Relaxed crystal structures

Dy2AuAl6Si4 (R-3m), relaxed in PBE:
{"group": "R-3m", "cell": {"a": 4.203, "c": 50.365}, "sites": [["Dy", "6c", 0, 0, 0.4345], ["Au", "3a", 0, 0, 0], ["Al", "6c", 0, 0, 0.0522], ["Al", "6c", 0, 0, 0.1855], ["Al", "6c", 0, 0, 0.3167], ["Si", "6c", 0, 0, 0.1351], ["Si", "6c", 0, 0, 0.2657]]}

LiSc2Al9 (P4/mmm), relaxed in PBE:
{"group": "P4/mmm", "cell": {"a": 4.082, "c": 12.238}, "sites": [["Li", "1a", 0, 0, 0], ["Sc", "2g", 0, 0, 0.3317], ["Al", "1c", 0.5, 0.5, 0], ["Al", "2h", 0.5, 0.5, 0.3318], ["Al", "4i", 0, 0.5, 0.1597], ["Al", "2e", 0, 0.5, 0.5]]}

Li8Al4Te (R-3m), relaxed in PBE:
{"group": "R-3m", "cell": {"a": 4.502, "c": 37.833}, "sites": [["Te", "3a", 0, 0, 0], ["Li", "6c", 0, 0, 0.3052], ["Li", "6c", 0, 0, 0.3933], ["Li", "6c", 0, 0, 0.0836], ["Li", "6c", 0, 0, 0.1562], ["Al", "6c", 0, 0, 0.2295], ["Al", "6c", 0, 0, 0.4637]]}

Li8Al4As (R-3m), relaxed in PBE:
{"group": "R-3m", "cell": {"a": 4.432, "c": 35.947}, "sites": [["As", "3a", 0, 0, 0], ["Li", "6c", 0, 0, 0.3098], ["Li", "6c", 0, 0, 0.3834], ["Li", "6c", 0, 0, 0.0751], ["Li", "6c", 0, 0, 0.1535], ["Al", "6c", 0, 0, 0.23], ["Al", "6c", 0, 0, 0.4603]]}

Li8Al3As (I-4m2), relaxed in PBE:
{"group": "I-4m2", "cell": {"a": 4.354, "c": 19.893}, "sites": [["As", "2a", 0, 0, 0], ["Li", "2b", 0, 0, 0.5], ["Li", "4f", 0, 0.5, 0.0769], ["Li", "4f", 0, 0.5, 0.9217], ["Li", "4e", 0, 0, 0.1659], ["Li", "2c", 0, 0.5, 0.25], ["Al", "4e", 0, 0, 0.3327], ["Al", "2d", 0, 0.5, 0.75]]}

Li7Al3SiAs (R3m), relaxed in PBE:
{"group": "R3m", "cell": {"a": 4.352, "c": 35.619}, "sites": [["As", "3a", 0, 0, 0], ["Li", "3a", 0, 0, 0.6979], ["Li", "3a", 0, 0, 0.0719], ["Si", "3a", 0, 0, 0.7751], ["Al", "3a", 0, 0, 0.462], ["Li", "3a", 0, 0, 0.1562], ["Li", "3a", 0, 0, 0.8496], ["Al", "3a", 0, 0, 0.5432], ["Al", "3a", 0, 0, 0.2329], ["Li", "3a", 0, 0, 0.9289], ["Li", "3a", 0, 0, 0.6255], ["Li", "3a", 0, 0, 0.3229]]}

Li8Al4As (R3m), relaxed in PBE:
{"group": "R3m", "cell": {"a": 4.434, "c": 38.566}, "sites": [["As", "3a", 0, 0, 0], ["Li", "3a", 0, 0, 0.3332], ["Li", "3a", 0, 0, 0.7008], ["Li", "3a", 0, 0, 0.0659], ["Li", "3a", 0, 0, 0.426], ["Al", "3a", 0, 0, 0.7781], ["Al", "3a", 0, 0, 0.1364], ["Li", "3a", 0, 0, 0.4943], ["Li", "3a", 0, 0, 0.8526], ["Al", "3a", 0, 0, 0.2114], ["Al", "3a", 0, 0, 0.5632], ["Li", "3a", 0, 0, 0.9297], ["Li", "3a", 0, 0, 0.6349]]}

Li6Al3As (P-3m1), relaxed in PBE:
{"group": "P-3m1", "cell": {"a": 4.423, "c": 19.186}, "sites": [["As", "2d", "1/3", "2/3", 0.9003], ["Li", "2d", "1/3", "2/3", 0.0362], ["Li", "2c", 0, 0, 0.1161], ["Li", "2d", "1/3", "2/3", 0.1714], ["Li", "2d", "1/3", "2/3", 0.7687], ["Li", "2d", "1/3", "2/3", 0.6222], ["Li", "2c", 0, 0, 0.4285], ["Al", "2c", 0, 0, 0.2846], ["Al", "2d", "1/3", "2/3", 0.327], ["Al", "2d", "1/3", "2/3", 0.4762]]}
